Relaxed crystal structures

P2I2Br2 (P-1), relaxed in rev-vdW-DF2:
{"group": "P-1", "cell": {"a": 4.581, "b": 7.004, "c": 6.672, "alpha": 78.97, "beta": 86.14, "gamma": 71.38}, "sites": [["P", "2i", 0.0882, 0.4556, 0.1623], ["I", "2i", 0.3547, 0.2764, 0.7131], ["Br", "2i", 0.0754, 0.826, 0.7685]]}

POI3 (C2/m), relaxed in rev-vdW-DF2:
{"group": "C2/m", "cell": {"a": 8.867, "b": 8.434, "c": 9.826, "beta": 108.91}, "sites": [["O", "4i", 0.2076, 0, 0.1485], ["P", "4i", 0.0993, 0, 0.2388], ["I", "8j", 0.9255, 0.2332, 0.1953], ["I", "4i", 0.2527, 0, 0.4967]]}

POI2Br (C2/m), relaxed in rev-vdW-DF2:
{"group": "C2/m", "cell": {"a": 8.891, "b": 8.366, "c": 9.464, "beta": 109.67}, "sites": [["O", "4i", 0.2075, 0, 0.1536], ["P", "4i", 0.1, 0, 0.2467], ["I", "8j", 0.9284, 0.2349, 0.2054], ["Br", "4i", 0.2436, 0, 0.4905]]}

PI4Br (P-43m), relaxed in rev-vdW-DF2:
{"group": "P-43m", "cell": {"a": 6.425}, "sites": [["P", "1a", 0, 0, 0], ["I", "4e", 0.2214, 0.2214, 0.2214], ["Br", "1b", 0.5, 0.5, 0.5]]}

POI2Br (P-1), relaxed in rev-vdW-DF2:
{"group": "P-1", "cell": {"a": 6.117, "b": 5.888, "c": 9.711, "alpha": 103.16, "beta": 103.87, "gamma": 87.63}, "sites": [["O", "2i", 0.2076, 0.21, 0.1455], ["P", "2i", 0.0953, 0.1025, 0.2365], ["I", "2i", 0.6893, 0.1632, 0.1909], ["Br", "2i", 0.1433, 0.7194, 0.198], ["I", "2i", 0.2501, 0.2543, 0.4972]]}

POIBr2 (P-1), relaxed in rev-vdW-DF2:
{"group": "P-1", "cell": {"a": 6.08, "b": 5.856, "c": 9.368, "alpha": 103.37, "beta": 104.81, "gamma": 86.58}, "sites": [["O", "2i", 0.2071, 0.2114, 0.1496], ["P", "2i", 0.0969, 0.105, 0.2441], ["I", "2i", 0.6894, 0.1691, 0.2002], ["Br", "2i", 0.1522, 0.722, 0.2096], ["Br", "2i", 0.244, 0.246, 0.4897]]}
